Relaxed structures from a DFT study of O on N's site at the threading mixed (a+c) dislocation in AlN (P63mc)

They can include metastable forms and reference structures, such as a clean host or a free molecule. Learned potentials proposed many of the starting structures, and made any amorphous part.

The defect in the dipole's cell (Al336N335O, charge -1), relaxed in r2SCAN:
672
Lattice="18.421 -18.8895 1.8583 18.7425 18.8895 -2.6399 0 0 9.9566" pbc="T T T"
N 22.9 11.655 -1.532
N 16.712 11.76 -1.456
Al 27.483 7.23 -1.398
N 19.839 11.701 -1.407
Al 25.936 9.851 -1.259
N 21.59 14.376 -1.253
Al 13.482 9.975 -1.19
N 18.532 14.423 -1.192
N 15.431 14.509 -1.235
Al 24.432 7.204 -1.075
Al 26.068 4.568 -1.043
Al 15.102 7.224 -1.013
Al 22.874 9.871 -0.99
Al 24.466 12.519 -1.005
Al 18.251 7.227 -0.888
Al 21.363 7.204 -0.909
Al 16.646 9.937 -0.94
Al 19.783 9.899 -0.882
Al 15.136 12.661 -0.901
N 20.422 17.103 -0.933
N 17.35 17.169 -0.887
Al 27.894 2.004 -0.776
Al 16.828 4.528 -0.807
Al 19.952 4.525 -0.776
Al 23.033 4.518 -0.847
Al 18.308 12.605 -0.762
Al 21.413 12.57 -0.801
Al 24.842 1.841 -0.689
Al 34.535 1.042 -0.579
Al 31.398 1.245 -0.637
Al 18.673 1.827 -0.589
Al 21.761 1.821 -0.616
Al 29.599 -0.547 -0.529
Al 17.047 15.345 -0.502
Al 20.112 15.289 -0.532
Al 26.655 -0.824 -0.431
N 31.877 4.688 -0.272
Al 18.939 18.02 -0.221
Al 28.613 -3.508 -0.051
Al 9.447 0.457 -0.072
Al 33.412 3.716 -0.059
N 7.094 4.409 -0.018
Al 6.564 0.78 0.064
Al 3.512 0.872 0.085
Al 13.176 -3.68 0.238
N 28.978 4.639 0.344
N 8.826 7.084 0.278
Al 30.317 -6.105 0.372
Al 5.433 3.538 0.394
N 10.389 9.886 0.395
N 10.376 4.267 0.47
N 27.435 7.246 0.482
N 8.726 -4.671 0.645
Al 8.623 3.436 0.599
N 11.962 7.116 0.627
N 25.896 9.879 0.626
Al 11.765 -6.376 0.718
Al 7.189 6.203 0.688
N 13.513 9.959 0.731
N 7.175 -7.281 0.803
Al 30.552 3.88 0.755
N 26.054 4.551 0.839
N 24.412 7.208 0.812
Al 29.013 6.395 0.904
N 15.121 7.208 0.9
N 22.85 9.889 0.902
N 24.415 12.56 0.883
Al 10.253 -9.026 0.988
Al 10.278 -3.876 1.012
N 32.728 -1.505 1.02
N 13.675 4.418 0.952
N 23.041 4.508 1.046
Al 10.361 6.128 1.022
N 18.263 7.222 1.017
N 21.362 7.204 0.987
N 16.659 9.945 0.969
N 19.777 9.912 1.018
N 15.153 12.695 1.007
N 27.938 1.938 1.111
N 16.849 4.507 1.101
N 19.968 4.514 1.125
Al 27.469 9.001 1.052
N 18.288 12.629 1.141
N 21.377 12.6 1.095
Al 8.746 -6.419 1.215
N 5.838 -4.58 1.183
N 24.865 1.819 1.21
Al 11.929 8.983 1.157
Al 32.49 -3.308 1.277
N 29.582 -0.568 1.35
N 34.526 1.065 1.327
N 31.426 1.377 1.263
N 12.499 1.617 1.323
N 15.601 1.771 1.305
N 18.693 1.809 1.313
N 21.781 1.806 1.284
Al 25.98 6.337 1.315
Al 13.493 11.811 1.315
Al 27.624 3.729 1.396
Al 13.551 6.271 1.401
Al 15.061 9.045 1.446
Al 24.406 8.981 1.38
N 20.04 15.328 1.365
N 16.936 15.37 1.388
N 7.805 -1.972 1.508
N 20.507 -0.902 1.514
N 23.586 -0.899 1.487
N 26.658 -0.849 1.464
Al 12.157 3.448 1.53
Al 22.923 6.305 1.545
N 4.746 -1.837 1.626
N 11.318 -1.332 1.633
N 14.345 -0.99 1.631
N 17.427 -0.912 1.559
Al 24.612 3.625 1.635
Al 16.704 6.33 1.59
Al 19.83 6.32 1.633
Al 18.21 9.029 1.587
Al 21.327 8.993 1.562
Al 16.676 11.749 1.624
Al 22.911 11.651 1.557
N 22.325 -14.389 1.719
N 19.214 -14.33 1.746
Al 7.396 -3.752 1.743
N 19.223 -3.609 1.739
N 22.31 -3.615 1.703
N 25.428 -3.594 1.736
Al 34.33 -0.756 1.719
Al 15.316 3.593 1.707
Al 21.543 3.614 1.744
Al 19.826 11.693 1.673
N 18.875 18.06 1.675
Al 31.334 -0.519 1.825
N 9.417 0.487 1.791
Al 18.443 3.623 1.767
N 33.388 3.789 1.811
Al 21.558 14.358 1.831
Al 15.255 14.479 1.817
N 16.154 -14.264 1.913
N 20.926 -11.686 1.873
N 24.07 -11.744 1.919
N 22.533 -9.024 1.916
N 20.919 -6.317 1.857
N 24.038 -6.327 1.874
N 16.162 -3.629 1.86
N 28.626 -3.507 1.866
Al 23.365 0.915 1.917
Al 26.468 0.977 1.856
Al 29.566 1.334 1.908
Al 18.464 14.399 1.88
Al 18.864 -17.963 1.986
N 17.831 -11.642 1.984
N 19.419 -8.991 1.955
N 25.675 -9.043 2.018
N 17.83 -6.305 1.956
N 27.184 -6.283 2.014
Al 4.416 -3.645 2.004
N 6.569 0.817 1.954
Al 14.124 0.842 2.004
N 3.525 0.898 1.983
Al 17.19 0.905 1.981
Al 20.273 0.911 1.96
N 16.336 -8.977 2.137
N 13.149 -3.757 2.104
Al 25.178 -1.771 2.149
Al 28.285 -1.672 2.132
Al 33.036 2.009 2.072
Al 20.381 17.079 2.141
Al 20.737 -15.292 2.232
N 14.771 -6.34 2.188
Al 19.005 -1.798 2.195
Al 22.086 -1.799 2.157
Al 11.177 0.527 2.175
Al 17.302 17.131 2.19
Al 17.672 -15.239 2.327
N 14.766 -11.603 2.264
N 30.39 -6.178 2.294
Al 15.94 -1.819 2.277
Al 9.488 -1.478 2.337
Al 6.357 -1.017 2.293
N 5.452 3.569 2.301
Al 22.469 -12.618 2.424
Al 17.728 -4.503 2.446
Al 20.792 -4.506 2.356
Al 23.9 -4.502 2.356
Al 12.897 -1.967 2.397
Al 3.265 -0.922 2.364
Al 19.371 -12.576 2.463
Al 20.973 -9.902 2.506
Al 24.092 -9.935 2.534
N 13.262 -8.974 2.46
Al 19.393 -7.199 2.516
Al 22.489 -7.214 2.47
Al 25.625 -7.206 2.55
Al 27.061 -4.434 2.453
N 8.637 3.438 2.49
N 30.421 3.721 2.522
Al 17.893 -9.877 2.624
N 11.713 -6.345 2.596
N 7.209 6.212 2.597
Al 16.315 -12.532 2.661
N 11.722 -11.599 2.685
Al 27.234 -9.957 2.71
Al 16.338 -7.201 2.695
Al 14.713 -4.55 2.654
Al 8.198 1.597 2.652
Al 5.119 1.743 2.669
Al 2.041 1.805 2.687
Al 28.784 -7.135 2.765
N 10.149 -3.663 2.782
Al 31.961 4.612 2.84
N 28.955 6.358 2.785
Al 14.836 -9.853 2.892
N 10.202 -8.999 2.869
Al 30.268 -4.359 2.905
N 10.415 6.12 2.945
N 27.422 8.976 2.936
Al 13.293 -7.21 3.019
Al 7.095 4.371 3.045
Al 13.295 -12.478 3.062
N 8.689 -6.364 3.094
Al 11.706 -4.557 3.112
N 32.17 -3.433 3.073
N 11.969 8.956 3.075
N 25.926 6.307 3.202
N 13.533 11.817 3.232
Al 11.785 -9.857 3.28
N 27.526 3.661 3.262
N 13.584 6.249 3.311
Al 8.793 7.073 3.34
N 24.369 8.965 3.269
N 12.141 3.453 3.423
N 22.884 6.283 3.44
N 15.087 9.039 3.357
N 22.897 11.657 3.447
Al 10.262 -7.253 3.462
N 24.547 3.59 3.527
Al 29.092 4.608 3.465
N 16.704 6.314 3.495
N 19.807 6.305 3.533
N 18.209 9.032 3.491
N 21.309 8.988 3.458
Al 10.345 9.874 3.464
N 16.69 11.784 3.537
N 7.291 -3.666 3.608
N 34.233 -0.767 3.598
N 15.296 3.569 3.614
N 21.494 3.585 3.643
Al 10.417 4.299 3.554
Al 27.484 7.228 3.581
N 19.831 11.708 3.573
N 31.311 -0.563 3.694
N 18.41 3.597 3.671
Al 11.945 7.134 3.689
Al 25.936 9.85 3.719
N 21.58 14.379 3.724
N 15.33 14.599 3.744
Al 8.843 -4.629 3.764
N 23.31 0.882 3.819
N 26.414 0.943 3.759
N 29.525 1.281 3.797
Al 13.483 9.979 3.794
N 18.505 14.435 3.777
N 18.871 -17.938 3.888
Al 7.221 -7.263 3.901
N 4.34 -3.597 3.895
N 14.097 0.805 3.899
N 17.154 0.871 3.88
N 20.226 0.879 3.861
Al 26.067 4.569 3.935
Al 24.431 7.204 3.903
N 28.216 -1.707 4.032
N 33.016 2.043 3.95
Al 13.651 4.465 4.013
Al 15.102 7.226 3.965
Al 22.872 9.872 3.988
Al 16.636 9.951 4.036
Al 24.465 12.519 3.973
N 20.414 17.108 4.041
N 20.749 -15.268 4.134
N 18.958 -1.832 4.093
N 22.035 -1.831 4.058
N 25.122 -1.802 4.051
Al 32.628 -1.703 4.128
N 11.157 0.555 4.05
Al 23.032 4.519 4.131
Al 18.249 7.231 4.09
Al 21.361 7.206 4.069
Al 19.78 9.904 4.095
Al 15.112 12.737 4.078
N 17.34 17.185 4.089
N 17.673 -15.214 4.221
N 15.895 -1.859 4.173
N 9.431 -1.376 4.238
N 6.296 -0.962 4.194
Al 27.888 2.004 4.201
Al 16.827 4.529 4.171
Al 19.95 4.527 4.202
Al 18.299 12.618 4.215
Al 21.409 12.573 4.176
N 22.475 -12.6 4.326
Al 5.844 -4.6 4.282
N 17.677 -4.533 4.338
N 20.745 -4.532 4.254
N 23.838 -4.531 4.258
N 12.877 -2.023 4.275
N 3.203 -0.875 4.262
Al 31.391 1.22 4.342
Al 24.837 1.843 4.288
N 19.366 -12.559 4.358
N 20.96 -9.899 4.404
N 24.091 -9.939 4.44
N 19.36 -7.211 4.411
N 22.465 -7.229 4.372
N 26.935 -4.477 4.35
Al 34.486 0.988 4.386
Al 12.501 1.686 4.393
Al 15.585 1.803 4.38
Al 18.672 1.828 4.389
Al 21.758 1.822 4.362
Al 20.101 15.293 4.44
N 16.296 -12.51 4.547
N 17.868 -9.872 4.516
N 25.606 -7.235 4.458
N 14.648 -4.587 4.538
Al 26.632 -0.822 4.546
Al 29.563 -0.55 4.456
N 8.145 1.66 4.543
Al 17.004 15.361 4.45
Al 17.39 -17.021 4.621
N 27.241 -9.993 4.624
N 16.29 -7.216 4.583
N 29.92 -4.536 4.639
Al 7.749 -2.044 4.607
Al 17.411 -0.887 4.637
Al 20.486 -0.885 4.592
Al 23.562 -0.88 4.567
N 1.992 1.846 4.585
N 5.076 1.788 4.567
N 28.754 -7.237 4.673
Al 4.708 -1.867 4.704
Al 11.289 -1.21 4.728
Al 14.333 -0.946 4.708
N 31.872 4.672 4.706
Al 19.248 -14.367 4.83
Al 22.344 -14.418 4.793
N 14.795 -9.86 4.777
Al 19.208 -3.593 4.82
Al 22.28 -3.6 4.779
Al 25.364 -3.577 4.81
Al 18.935 18.024 4.758
N 13.25 -12.496 4.939
N 13.234 -7.238 4.902
Al 20.913 -6.305 4.935
Al 24.019 -6.313 4.945
Al 16.162 -3.604 4.946
Al 28.472 -3.525 4.945
Al 9.444 0.457 4.907
Al 33.409 3.698 4.917
Al 16.211 -14.306 5.006
Al 24.065 -11.754 4.988
Al 20.94 -11.699 4.952
Al 19.431 -8.99 5.037
Al 22.529 -9.021 4.991
Al 17.837 -6.293 5.04
N 11.62 -4.637 4.979
Al 6.559 0.78 5.042
N 7.091 4.406 4.96
Al 17.865 -11.657 5.071
Al 25.656 -9.041 5.084
Al 27.156 -6.266 5.067
Al 3.502 0.87 5.063
N 11.737 -9.881 5.161
Al 16.364 -8.977 5.227
Al 13.175 -3.68 5.217
N 10.204 -7.284 5.341
Al 14.793 -6.321 5.283
N 28.991 4.623 5.327
N 8.822 7.076 5.257
Al 14.821 -11.627 5.36
Al 30.253 -6.178 5.387
Al 5.429 3.536 5.372
N 10.376 4.266 5.448
N 10.371 9.863 5.38
N 27.439 7.241 5.46
Al 13.306 -8.988 5.555
N 8.725 -4.671 5.623
Al 8.621 3.435 5.577
N 11.963 7.115 5.607
N 25.898 9.876 5.603
Al 11.765 -6.376 5.696
Al 30.56 3.839 5.744
Al 7.185 6.199 5.667
N 13.517 9.967 5.711
Al 11.783 -11.63 5.784
N 7.174 -7.28 5.782
N 26.054 4.551 5.816
N 24.414 7.206 5.79
N 13.675 4.418 5.93
Al 29.018 6.384 5.88
N 15.121 7.21 5.879
N 22.852 9.886 5.88
N 16.657 9.95 5.945
N 24.419 12.558 5.86
Al 10.253 -9.026 5.967
Al 10.277 -3.877 5.99
N 32.692 -1.548 6.033
N 23.041 4.507 6.024
Al 10.361 6.127 6.001
N 18.262 7.223 5.994
N 21.362 7.203 5.965
Al 27.471 8.997 6.03
N 19.779 9.908 5.995
N 15.162 12.764 5.999
N 27.931 1.937 6.088
N 16.848 4.507 6.079
N 19.967 4.514 6.103
Al 11.929 8.985 6.131
N 18.303 12.631 6.12
N 21.384 12.597 6.073
Al 8.745 -6.42 6.193
N 5.834 -4.579 6.161
N 31.403 1.4 6.234
N 24.86 1.82 6.188
N 29.553 -0.558 6.334
N 34.508 1.073 6.285
N 12.499 1.617 6.301
N 15.601 1.771 6.284
N 18.692 1.809 6.291
N 21.778 1.806 6.263
Al 25.981 6.336 6.293
Al 13.477 11.836 6.281
N 20.092 15.332 6.338
N 26.639 -0.844 6.441
Al 27.624 3.727 6.373
Al 13.551 6.271 6.379
Al 15.06 9.049 6.425
Al 24.408 8.979 6.358
N 17.088 15.39 6.355
N 17.334 -16.99 6.514
N 7.803 -1.971 6.485
N 17.425 -0.912 6.537
N 20.503 -0.902 6.493
N 23.578 -0.898 6.466
Al 12.156 3.448 6.508
Al 22.924 6.304 6.524
Al 21.329 8.99 6.54
Al 22.917 11.648 6.535
Al 32.299 -3.334 6.58
N 4.742 -1.835 6.603
N 11.318 -1.332 6.611
N 14.345 -0.99 6.61
Al 24.611 3.626 6.613
Al 16.704 6.33 6.568
Al 19.83 6.32 6.61
Al 18.21 9.029 6.563
Al 16.684 11.749 6.59
Al 19.835 11.686 6.65
N 22.32 -14.392 6.697
N 19.206 -14.338 6.725
Al 7.394 -3.752 6.72
N 19.218 -3.61 6.718
N 22.296 -3.616 6.682
N 25.387 -3.597 6.718
Al 34.306 -0.755 6.67
Al 15.316 3.593 6.686
Al 18.443 3.623 6.745
Al 21.542 3.614 6.722
N 18.921 18.073 6.655
N 20.914 -6.318 6.836
N 16.161 -3.63 6.838
N 28.475 -3.495 6.838
Al 31.314 -0.542 6.784
N 9.416 0.487 6.77
Al 26.462 0.979 6.835
N 33.384 3.791 6.79
Al 21.588 14.354 6.809
Al 15.512 14.496 6.846
N 16.148 -14.271 6.89
N 20.923 -11.69 6.852
N 24.067 -11.748 6.897
N 19.416 -8.993 6.934
N 22.529 -9.028 6.895
N 17.828 -6.306 6.935
N 24.026 -6.33 6.852
N 6.567 0.818 6.932
Al 20.272 0.911 6.939
Al 23.362 0.915 6.897
Al 29.554 1.325 6.889
Al 18.548 14.396 6.858
Al 18.845 -17.973 6.966
N 17.828 -11.646 6.963
N 25.669 -9.05 6.995
N 27.161 -6.292 6.985
Al 4.412 -3.644 6.98
Al 14.124 0.842 6.982
N 3.522 0.9 6.961
Al 17.19 0.905 6.96
N 16.334 -8.979 7.116
N 13.149 -3.757 7.083
Al 22.08 -1.8 7.137
Al 25.167 -1.773 7.13
Al 28.258 -1.668 7.116
Al 33.029 2.008 7.052
Al 20.411 17.079 7.12
Al 20.731 -15.296 7.21
N 14.764 -11.609 7.244
N 14.77 -6.34 7.167
Al 19.003 -1.798 7.174
Al 11.176 0.527 7.153
Al 17.362 17.15 7.159
Al 17.661 -15.255 7.302
N 30.305 -6.258 7.295
Al 20.784 -4.508 7.336
Al 23.879 -4.506 7.338
Al 15.938 -1.819 7.256
Al 9.488 -1.478 7.315
Al 6.356 -1.016 7.27
Al 3.263 -0.921 7.341
N 5.451 3.571 7.279
Al 19.367 -12.581 7.441
Al 22.465 -12.62 7.402
N 13.262 -8.976 7.438
Al 22.482 -7.218 7.448
Al 17.725 -4.504 7.425
Al 27.003 -4.446 7.439
Al 12.896 -1.967 7.375
Al 20.97 -9.905 7.484
Al 24.087 -9.939 7.512
Al 19.39 -7.201 7.495
Al 25.612 -7.214 7.522
N 8.636 3.439 7.467
N 30.423 3.729 7.518
Al 16.313 -12.538 7.639
Al 17.892 -9.88 7.603
N 11.714 -6.346 7.574
Al 14.713 -4.551 7.633
Al 30.184 -4.331 7.591
Al 8.197 1.599 7.631
Al 5.118 1.744 7.647
N 7.211 6.216 7.576
N 11.723 -11.604 7.663
Al 27.223 -9.97 7.693
Al 16.336 -7.203 7.673
Al 2.039 1.807 7.665
N 10.204 -9.001 7.847
Al 28.743 -7.17 7.755
N 10.152 -3.664 7.759
Al 31.961 4.62 7.818
N 28.954 6.362 7.761
Al 14.835 -9.857 7.87
N 10.415 6.123 7.923
N 27.422 8.977 7.914
Al 13.292 -12.491 8.038
Al 13.293 -7.212 7.997
Al 7.096 4.374 8.024
N 11.969 8.961 8.048
N 8.692 -6.366 8.071
Al 11.707 -4.558 8.09
N 27.526 3.659 8.24
N 25.927 6.306 8.18
N 24.371 8.964 8.248
N 13.552 11.809 8.196
Al 11.785 -9.862 8.258
O 32.843 -3.08 8.344
N 13.583 6.25 8.29
Al 8.797 7.081 8.32
N 15.09 9.036 8.336
Al 10.264 -7.255 8.44
N 12.141 3.453 8.401
Al 29.086 4.615 8.44
N 22.885 6.281 8.419
N 21.312 8.986 8.436
Al 10.359 9.899 8.443
N 24.548 3.588 8.506
Al 10.416 4.301 8.532
N 16.705 6.313 8.474
N 19.809 6.302 8.511
N 18.216 9.024 8.468
N 7.299 -3.666 8.585
N 34.358 -0.655 8.563
N 15.296 3.569 8.593
N 18.411 3.596 8.649
N 21.496 3.584 8.622
Al 8.848 -4.63 8.74
N 31.351 -0.538 8.655
N 26.421 0.942 8.739
Al 11.944 7.138 8.666
N 20.229 0.878 8.84
N 23.315 0.88 8.798
N 29.535 1.285 8.781
N 18.865 -17.935 8.866
Al 7.224 -7.266 8.879
N 4.359 -3.597 8.871
N 14.098 0.805 8.878
N 17.155 0.871 8.859
N 33.032 2.059 8.939
N 22.044 -1.831 9.038
N 25.142 -1.804 9.033
N 28.249 -1.699 9.016
N 11.158 0.555 9.028
Al 13.651 4.465 8.991
N 20.747 -15.266 9.112
N 18.962 -1.831 9.072
Al 32.802 -1.482 9.111
N 17.669 -15.213 9.194
N 20.755 -4.53 9.235
N 23.868 -4.528 9.244
N 15.897 -1.859 9.152
N 9.434 -1.377 9.216
N 6.304 -0.962 9.172
N 3.223 -0.872 9.24
N 19.365 -12.559 9.336
N 22.475 -12.599 9.304
Al 5.856 -4.603 9.259
N 17.681 -4.533 9.317
N 12.878 -2.022 9.253
N 20.961 -9.898 9.383
N 24.093 -9.936 9.419
N 19.362 -7.21 9.39
N 22.469 -7.226 9.351
N 25.616 -7.228 9.436
N 27.024 -4.469 9.353
Al 12.502 1.686 9.371
Al 15.586 1.803 9.358
N 16.296 -12.509 9.525
N 17.868 -9.872 9.494
N 14.649 -4.587 9.516
N 30.221 -4.375 9.549
Al 23.574 -0.883 9.545
N 8.149 1.661 9.521
N 5.083 1.791 9.546
Al 17.379 -17.021 9.591
N 27.248 -9.979 9.608
N 16.292 -7.215 9.561
Al 7.754 -2.045 9.585
Al 17.414 -0.888 9.615
Al 20.492 -0.886 9.57
N 2.006 1.852 9.563
N 28.779 -7.183 9.671
Al 4.722 -1.868 9.681
Al 11.291 -1.21 9.707
Al 14.334 -0.946 9.686
Al 19.245 -14.367 9.807
Al 22.344 -14.417 9.772
N 14.796 -9.858 9.755
Al 19.213 -3.593 9.798
Al 22.296 -3.6 9.758
Al 25.411 -3.576 9.791
N 13.251 -12.491 9.915
Al 20.94 -11.699 9.931
N 13.235 -7.238 9.881
Al 20.915 -6.305 9.914
Al 24.025 -6.313 9.926
Al 16.164 -3.603 9.924
Al 16.209 -14.306 9.983
Al 24.066 -11.752 9.967
Al 17.866 -11.657 10.049
Al 19.432 -8.989 10.015
Al 22.531 -9.02 9.97
Al 17.838 -6.293 10.019
N 11.62 -4.636 9.957
N 11.737 -9.879 10.139
Al 25.658 -9.036 10.065
Al 27.161 -6.263 10.062
Al 16.364 -8.976 10.205
Al 14.822 -11.625 10.336
N 10.205 -7.284 10.319
Al 14.794 -6.32 10.261
Al 13.307 -8.987 10.533
Al 11.782 -11.628 10.761
N 17.364 -16.961 11.491
